Relaxed structures: Al0.125Ga0.875As/In0.125Al0.3125Ga0.5625As0.8125P0.1875 on GaAs(001)

Each layer is strained to the substrate's lattice, and an alloy is one quasirandom cell.

Bulk In0.125Al0.3125Ga0.5625As0.8125P0.1875, strained in its (001) plane (5 Al, 13 As, 9 Ga, 2 In and 3 P atoms), relaxed in r2SCAN+rVV10:
32
Lattice="7.9917 0 0 0 7.9917 0 0 0 11.372" pbc="T T T"
Ga 4.057 0.023 0.738
Ga 4.018 3.967 0.7
Ga 7.976 4.006 0.741
Al 7.935 7.982 0.782
As 2.016 0.017 2.129
As 2.03 3.979 2.112
As 5.968 3.992 2.14
P 5.979 0.003 2.154
Al 5.933 1.964 3.535
Al 2.026 5.985 3.51
Ga 5.964 6.025 3.481
Al 2.063 2.007 3.567
As 7.974 5.908 4.849
As 7.983 2.089 4.866
As 4.015 6.002 4.943
P 4.007 1.991 4.965
Ga 4.018 0.028 6.345
Ga 4.02 3.968 6.334
Al 7.962 4.002 6.365
In 7.969 7.988 6.38
As 2.004 4.072 7.728
As 5.979 3.977 7.822
As 2.103 7.918 7.818
As 5.888 0.019 7.907
In 2.049 2.017 9.313
Ga 5.931 2.016 9.313
Ga 2.026 5.98 9.258
Ga 5.969 5.975 9.254
As 4.004 5.985 10.697
As 7.988 6.003 10.671
P 4.092 2 10.781
As 7.89 1.988 10.757

A superlattice of the two layers (13 Al, 43 As, 33 Ga, 2 In and 5 P atoms), relaxed in r2SCAN:
96
Lattice="7.9917 0 0 0 7.9917 0 0 0 34.0169" pbc="T T T"
Ga 4.005 3.95 0.645
Al 0.002 0.003 0.699
Ga 3.993 0.047 0.666
Ga 7.985 3.995 0.673
As 2.005 0.011 2.101
As 5.987 0.012 2.096
As 2.006 3.986 2.078
As 5.987 3.985 2.091
Ga 1.998 2.003 3.524
Al 5.992 1.998 3.521
Ga 2.011 5.99 3.5
Ga 5.981 5.993 3.5
As 3.997 2.001 4.937
As 7.989 2 4.935
As 0.001 5.992 4.913
As 3.996 5.991 4.934
Ga 0.001 4.001 6.348
Ga 0.002 7.987 6.346
Ga 3.994 0 6.352
Ga 3.994 3.997 6.354
As 1.998 3.999 7.768
As 5.993 3.998 7.768
As 1.997 7.99 7.77
As 5.995 7.99 7.769
Ga 1.997 2.001 9.186
Ga 5.994 2.001 9.188
Ga 1.998 5.992 9.187
Ga 5.993 5.991 9.189
As 0.001 1.999 10.606
As 3.994 2 10.609
As 0.002 5.992 10.603
As 3.993 5.992 10.608
Ga 0.003 3.998 12.026
Ga 3.991 3.999 12.033
Ga 3.995 7.989 12.027
Al 7.99 7.988 12.015
As 5.995 3.996 13.444
As 1.99 7.989 13.436
As 6.001 7.991 13.435
As 1.995 3.998 13.462
Ga 1.994 1.984 14.868
Al 5.999 1.994 14.851
Ga 1.99 6.006 14.877
Ga 6.001 5.995 14.86
As 4.005 1.979 16.263
As 7.983 1.982 16.285
As 4.003 6.012 16.271
As 7.984 6.009 16.31
Ga 3.993 3.994 17.641
Ga 4.037 0.002 17.72
Al 7.951 0.014 17.747
Ga 0.002 3.984 17.695
As 2.009 0.012 19.122
P 5.982 0.018 19.108
As 2.03 3.985 19.089
As 5.963 3.974 19.072
Ga 5.971 6.019 20.423
Al 2.066 2.01 20.543
Al 5.927 1.968 20.501
Al 2.017 5.982 20.496
As 7.98 2.091 21.837
As 7.963 5.906 21.826
P 4.009 1.991 21.939
As 4.024 5.999 21.904
Ga 4.023 0.024 23.317
Ga 4.025 3.97 23.306
Al 7.96 4.001 23.34
In 7.967 7.99 23.358
As 2.006 4.072 24.702
As 5.979 3.976 24.8
As 2.108 7.917 24.797
As 5.886 0.02 24.891
Ga 2.03 5.976 26.239
Ga 5.967 5.972 26.237
In 2.052 2.019 26.297
Ga 5.926 2.02 26.3
As 7.988 6 27.649
As 7.888 1.99 27.742
As 4.006 5.976 27.691
P 4.093 2.01 27.781
Ga 4.06 0.021 29.095
Ga 4.026 3.97 29.099
Ga 7.975 4.009 29.1
Al 7.931 7.978 29.131
As 2.01 0.015 30.472
As 2.01 3.98 30.493
As 5.994 4.003 30.538
P 5.984 7.988 30.513
Al 5.954 1.95 31.902
Al 2.043 1.991 31.926
Al 2.01 5.999 31.872
Ga 5.985 6.044 31.887
P 4.004 1.988 33.285
As 7.988 1.982 33.286
As 0.008 6.01 33.288
As 3.992 6.004 33.302
